Relaxed structures: P-4m2 Si3Ge(112) [diamond structure (110)] on R-3m KLuS2(10-14)

3 cells of Si3Ge(112) on 4 of KLuS2(10-14), with [11-1] along [1-210]; the film is strained by +4.2% and +1.3% in the plane and −1.6% along its normal. The learned potential PET-MAD placed the film on the substrate, for up to three pairs of terminations. DFT then relaxed up to 6 Å on each side of the interface, with the rest of the substrate held and the rest of the film rigid, and the same atoms of each slab alone.

The interface (Ge36H12K28Lu28S56Si108), relaxed in r2SCAN+rVV10:
268
Lattice="7.8564 0 0 0 17.1076 0 0 0 56" pbc="T T F"
S 1.967 0.157 6.748
S 5.896 0.157 6.748
K 0.007 6.213 6.748
K 3.935 6.213 6.748
S 1.967 8.711 6.748
S 5.896 8.711 6.748
K 0.007 14.767 6.748
K 3.935 14.767 6.748
S 1.968 3.73 7.125
S 5.896 3.73 7.125
S 1.968 12.284 7.125
S 5.896 12.284 7.125
Lu 0.001 1.848 7.169
Lu 3.929 1.848 7.169
Lu 0.001 10.402 7.169
Lu 3.929 10.402 7.169
S 0.002 1.951 9.745
S 3.93 1.951 9.745
S 0.002 10.505 9.745
S 3.93 10.505 9.745
Lu 1.965 3.833 9.811
Lu 5.893 3.833 9.811
K 1.967 8.043 9.805
K 5.895 8.043 9.805
Lu 1.965 12.386 9.811
Lu 5.893 12.386 9.811
K 1.967 16.596 9.805
K 5.895 16.596 9.805
S 0.001 5.646 9.994
S 3.929 5.646 9.994
S 0.001 14.2 9.994
S 3.929 14.2 9.994
S 1.964 3.783 12.521
S 5.892 3.783 12.521
S 1.964 12.337 12.521
S 5.892 12.337 12.521
K 0 1.338 12.713
K 3.928 1.338 12.713
Lu 0 5.615 12.713
Lu 3.928 5.615 12.713
K 0 9.892 12.713
K 3.928 9.892 12.713
Lu 0 14.169 12.713
Lu 3.928 14.169 12.713
S 1.964 7.447 12.905
S 5.892 7.447 12.905
S 1.964 16 12.905
S 5.892 16 12.905
S 0 5.587 15.406
S 3.928 5.587 15.406
S 0 14.141 15.406
S 3.928 14.141 15.406
K 1.964 3.142 15.597
K 5.892 3.142 15.597
Lu 1.964 7.419 15.597
Lu 5.892 7.419 15.597
K 1.964 11.696 15.597
K 5.892 11.696 15.597
Lu 1.964 15.973 15.597
Lu 5.892 15.973 15.597
S 0 0.697 15.79
S 3.928 0.697 15.79
S 0 9.25 15.79
S 3.928 9.25 15.79
S 1.964 7.391 18.29
S 5.892 7.391 18.29
S 1.964 15.945 18.29
S 5.892 15.945 18.29
Lu 0 0.669 18.482
Lu 3.928 0.669 18.482
K 0 4.946 18.482
K 3.928 4.946 18.482
Lu 0 9.223 18.482
Lu 3.928 9.223 18.482
K 0 13.5 18.482
K 3.928 13.5 18.482
S 1.964 2.501 18.674
S 5.892 2.501 18.674
S 1.964 11.054 18.674
S 5.892 11.054 18.674
S 7.765 0.643 21.149
S 3.837 0.643 21.162
S 0.082 9.191 21.163
S 4.011 9.187 21.165
Lu 1.828 2.493 21.328
Lu 5.755 2.501 21.328
Lu 2.084 11 21.348
Lu 6.007 11.001 21.351
K 5.919 15.311 21.432
K 1.914 6.799 21.485
K 5.854 6.803 21.463
K 2.004 15.318 21.456
S 3.767 4.358 21.565
S 7.69 4.352 21.575
S 0.157 12.869 21.691
S 4.086 12.862 21.709
S 1.622 2.39 23.918
S 5.547 2.402 23.914
S 2.284 10.792 23.942
S 6.222 10.788 23.947
K 7.361 0.095 24.229
Lu 3.584 4.093 24.238
Lu 7.537 4.082 24.257
K 3.476 0.137 24.353
Lu 0.368 12.501 24.352
Lu 4.3 12.478 24.392
K 4.042 8.51 24.746
K 0.128 8.51 24.762
S 1.594 5.895 24.877
S 5.518 5.883 25
S 2.462 14.245 25.078
S 6.379 14.236 25.078
Ge 0.902 16.734 26.914
Si 3.259 3.636 27.018
Si 7.089 3.592 27.03
Ge 0.723 11.098 26.951
Si 4.682 11.076 27.026
Si 5.214 5.024 27.116
Si 6.784 15.248 27.084
Si 2.783 15.278 27.082
Si 4.842 16.535 27.121
Ge 1.262 4.981 27.161
Si 6.635 9.893 27.607
Si 2.726 9.951 27.603
Si 4.962 0.889 28.944
Si 0.965 6.644 28.902
Si 4.956 6.626 28.857
Ge 2.93 8.004 28.921
Ge 2.858 13.758 28.932
Si 6.808 13.766 28.933
Si 0.98 0.863 28.961
Ge 2.992 2.266 28.963
Si 6.942 2.277 28.969
Si 6.851 8.021 28.956
Si 0.874 12.357 29.021
Si 4.856 12.411 28.986
Si 2.91 3.761 30.847
Si 6.881 3.755 30.822
Si 0.962 5.179 30.822
Ge 4.891 5.178 30.824
Si 6.883 15.195 30.841
Si 2.912 9.503 30.875
Si 6.875 9.502 30.853
Si 0.959 10.893 30.864
Ge 4.885 10.911 30.861
Si 2.903 15.199 30.872
Si 0.976 16.598 30.871
Ge 4.903 16.587 30.884
Si 0.996 0.915 32.757
Si 4.867 0.941 32.785
Si 2.926 2.344 32.764
Ge 6.867 2.328 32.778
Si 0.996 6.618 32.757
Si 4.867 6.644 32.785
Si 2.926 8.046 32.764
Ge 6.867 8.031 32.778
Si 0.996 12.32 32.757
Si 4.867 12.346 32.785
Si 2.926 13.749 32.764
Ge 6.867 13.733 32.778
Si 2.951 3.767 34.665
Si 6.822 3.793 34.693
Ge 0.966 5.179 34.686
Si 4.881 5.195 34.672
Si 2.951 9.469 34.665
Si 6.822 9.495 34.693
Ge 0.966 10.882 34.686
Si 4.881 10.898 34.672
Si 2.951 15.172 34.665
Si 6.822 15.198 34.693
Ge 0.966 16.584 34.686
Si 4.881 16.6 34.672
Si 0.92 0.941 36.601
Si 4.905 0.915 36.573
Ge 2.921 2.328 36.594
Si 6.836 2.344 36.581
Si 0.92 6.644 36.601
Si 4.905 6.618 36.573
Ge 2.921 8.031 36.594
Si 6.836 8.046 36.581
Si 0.92 12.346 36.601
Si 4.905 12.32 36.573
Ge 2.921 13.733 36.594
Si 6.836 13.749 36.581
Si 2.875 3.793 38.509
Si 6.86 3.767 38.481
Si 0.934 5.195 38.489
Ge 4.876 5.179 38.502
Si 2.875 9.495 38.509
Si 6.86 9.469 38.481
Si 0.934 10.898 38.489
Ge 4.876 10.882 38.502
Si 2.875 15.198 38.509
Si 6.86 15.172 38.481
Si 0.934 16.6 38.489
Ge 4.876 16.584 38.502
Si 0.959 0.915 40.389
Si 4.83 0.941 40.418
Si 2.889 2.344 40.397
Ge 6.831 2.328 40.41
Si 0.959 6.618 40.389
Si 4.83 6.644 40.418
Si 2.889 8.046 40.397
Ge 6.831 8.031 40.41
Si 0.959 12.32 40.389
Si 4.83 12.346 40.418
Si 2.889 13.749 40.397
Ge 6.831 13.733 40.41
Si 2.914 3.767 42.297
Si 6.785 3.793 42.326
Ge 0.929 5.179 42.318
Si 4.844 5.195 42.305
Si 2.914 9.469 42.297
Si 6.785 9.495 42.326
Ge 0.929 10.882 42.318
Si 4.844 10.898 42.305
Si 2.914 15.172 42.297
Si 6.785 15.198 42.326
Ge 0.929 16.584 42.318
Si 4.844 16.6 42.305
Si 0.899 0.939 44.234
Si 4.884 0.926 44.195
Ge 2.898 2.33 44.225
Si 6.816 2.346 44.208
Si 0.899 6.641 44.234
Si 4.884 6.629 44.195
Ge 2.898 8.033 44.225
Si 6.816 8.049 44.208
Si 0.899 12.344 44.234
Si 4.884 12.332 44.195
Ge 2.898 13.736 44.225
Si 6.816 13.751 44.208
Si 2.871 3.805 46.133
Si 6.847 3.784 46.098
Si 0.927 5.183 46.106
Ge 4.866 5.187 46.129
Si 2.871 9.507 46.133
Si 6.847 9.487 46.098
Si 0.927 10.886 46.106
Ge 4.866 10.89 46.129
Si 2.871 15.21 46.133
Si 6.847 15.19 46.098
Si 0.927 16.588 46.106
Ge 4.866 16.593 46.129
Si 0.956 0.939 47.958
Si 4.839 0.994 47.99
Si 2.881 2.317 47.959
Ge 6.843 2.307 47.974
Si 0.956 6.641 47.958
Si 4.839 6.696 47.99
Si 2.881 8.02 47.959
Ge 6.843 8.01 47.974
Si 0.956 12.344 47.958
Si 4.839 12.399 47.99
Si 2.881 13.722 47.959
Ge 6.843 13.712 47.974
H 0.967 0.145 49.226
H 2.854 3.094 49.236
H 0.967 5.848 49.226
H 2.854 8.797 49.236
H 0.967 11.55 49.226
H 2.854 14.5 49.236
H 4.837 0.193 49.252
H 6.869 3.142 49.267
H 4.837 5.896 49.252
H 6.869 8.844 49.267
H 4.837 11.598 49.252
H 6.869 14.547 49.267

The strained slab of P-4m2 Si3Ge(112) [diamond structure (110)] alone (Ge36H12Si108), relaxed in r2SCAN+rVV10:
156
Lattice="7.8564 0 0 0 17.1076 0 0 0 35.84" pbc="T T F"
Ge 0.921 5.348 6.751
Ge 0.921 11.05 6.751
Ge 0.921 16.753 6.751
Si 4.893 5.182 6.994
Si 4.893 10.885 6.994
Si 4.893 16.588 6.994
Si 2.869 4.171 7.537
Si 2.869 9.874 7.538
Si 2.869 15.577 7.538
Si 6.879 4.11 7.562
Si 6.879 9.813 7.562
Si 6.879 15.516 7.562
Si 4.9 0.933 8.845
Si 4.9 6.635 8.845
Si 4.9 12.338 8.845
Si 0.922 0.856 8.882
Si 6.865 2.248 8.911
Ge 2.886 2.251 8.878
Si 0.922 6.558 8.881
Ge 2.886 7.953 8.878
Si 6.865 7.951 8.912
Si 0.922 12.261 8.882
Ge 2.886 13.656 8.878
Si 6.865 13.653 8.912
Si 2.892 3.793 10.799
Si 6.861 3.795 10.771
Si 0.951 5.189 10.798
Ge 4.873 5.208 10.789
Si 2.892 9.496 10.799
Si 6.861 9.497 10.771
Si 0.952 10.891 10.798
Ge 4.873 10.911 10.789
Si 2.892 15.198 10.799
Si 6.861 15.2 10.771
Si 0.951 16.594 10.798
Ge 4.873 16.614 10.789
Si 0.977 0.922 12.695
Si 4.848 0.948 12.723
Si 2.907 2.35 12.702
Ge 6.849 2.334 12.716
Si 0.977 6.624 12.695
Si 4.848 6.65 12.723
Ge 6.849 8.037 12.716
Si 2.907 8.053 12.702
Si 0.977 12.327 12.695
Si 4.848 12.353 12.723
Ge 6.849 13.739 12.716
Si 2.907 13.755 12.702
Si 2.932 3.773 14.603
Si 6.803 3.799 14.632
Ge 0.947 5.186 14.624
Si 4.862 5.201 14.611
Si 2.932 9.476 14.603
Si 6.803 9.501 14.632
Ge 0.947 10.888 14.624
Si 4.862 10.904 14.611
Si 2.932 15.178 14.603
Si 6.803 15.204 14.632
Ge 0.947 16.591 14.624
Si 4.862 16.606 14.611
Si 0.901 0.948 16.54
Si 4.887 0.922 16.511
Ge 2.902 2.334 16.532
Si 6.817 2.35 16.519
Si 4.887 6.624 16.511
Si 0.901 6.65 16.54
Ge 2.902 8.037 16.532
Si 6.817 8.053 16.519
Si 4.887 12.327 16.511
Si 0.901 12.353 16.54
Ge 2.902 13.739 16.532
Si 6.817 13.755 16.519
Si 2.856 3.799 18.448
Si 6.841 3.773 18.419
Si 0.915 5.201 18.427
Ge 4.857 5.186 18.44
Si 2.856 9.501 18.448
Si 6.841 9.476 18.419
Si 0.915 10.904 18.427
Ge 4.857 10.888 18.44
Si 2.856 15.204 18.448
Si 6.841 15.178 18.419
Si 0.915 16.606 18.427
Ge 4.857 16.591 18.44
Si 0.94 0.922 20.327
Si 2.87 2.35 20.335
Ge 6.812 2.334 20.348
Si 0.94 6.624 20.327
Ge 6.812 8.037 20.348
Si 2.87 8.053 20.335
Si 0.94 12.327 20.327
Ge 6.812 13.739 20.348
Si 2.87 13.755 20.335
Si 4.811 0.948 20.356
Si 4.811 6.65 20.356
Si 4.811 12.353 20.356
Si 2.895 3.773 22.235
Si 4.825 5.201 22.243
Si 2.895 9.476 22.235
Si 4.825 10.904 22.243
Si 2.895 15.178 22.235
Si 4.825 16.606 22.243
Si 6.766 3.799 22.264
Ge 0.91 5.186 22.257
Si 6.766 9.501 22.264
Ge 0.91 10.888 22.257
Si 6.766 15.204 22.264
Ge 0.91 16.591 22.257
Si 4.865 0.933 24.133
Si 6.797 2.352 24.146
Si 4.865 6.635 24.133
Si 6.797 8.055 24.146
Si 4.865 12.338 24.133
Si 6.797 13.757 24.146
Si 0.88 0.945 24.173
Ge 2.879 2.337 24.163
Si 0.88 6.647 24.173
Ge 2.879 8.039 24.163
Si 0.88 12.35 24.173
Ge 2.879 13.742 24.163
Si 6.828 3.791 26.036
Si 0.908 5.19 26.044
Si 6.828 9.493 26.036
Si 0.908 10.892 26.044
Si 6.828 15.196 26.036
Si 0.908 16.595 26.044
Si 2.852 3.811 26.071
Ge 4.847 5.194 26.068
Si 2.852 9.514 26.071
Ge 4.847 10.896 26.068
Si 2.852 15.216 26.071
Ge 4.847 16.599 26.068
Si 0.937 0.945 27.896
Si 4.82 1 27.928
Si 2.862 2.323 27.897
Ge 6.824 2.313 27.912
Si 0.937 6.647 27.896
Si 4.82 6.702 27.928
Si 2.862 8.026 27.897
Ge 6.824 8.016 27.912
Si 0.937 12.35 27.896
Si 4.82 12.405 27.928
Si 2.862 13.728 27.897
Ge 6.824 13.718 27.912
H 0.948 0.151 29.164
H 4.818 0.199 29.19
H 2.835 3.101 29.174
H 6.85 3.148 29.205
H 0.948 5.854 29.164
H 4.818 5.902 29.19
H 2.835 8.803 29.174
H 6.85 8.851 29.205
H 0.948 11.556 29.164
H 4.818 11.604 29.19
H 2.835 14.506 29.174
H 6.85 14.553 29.205
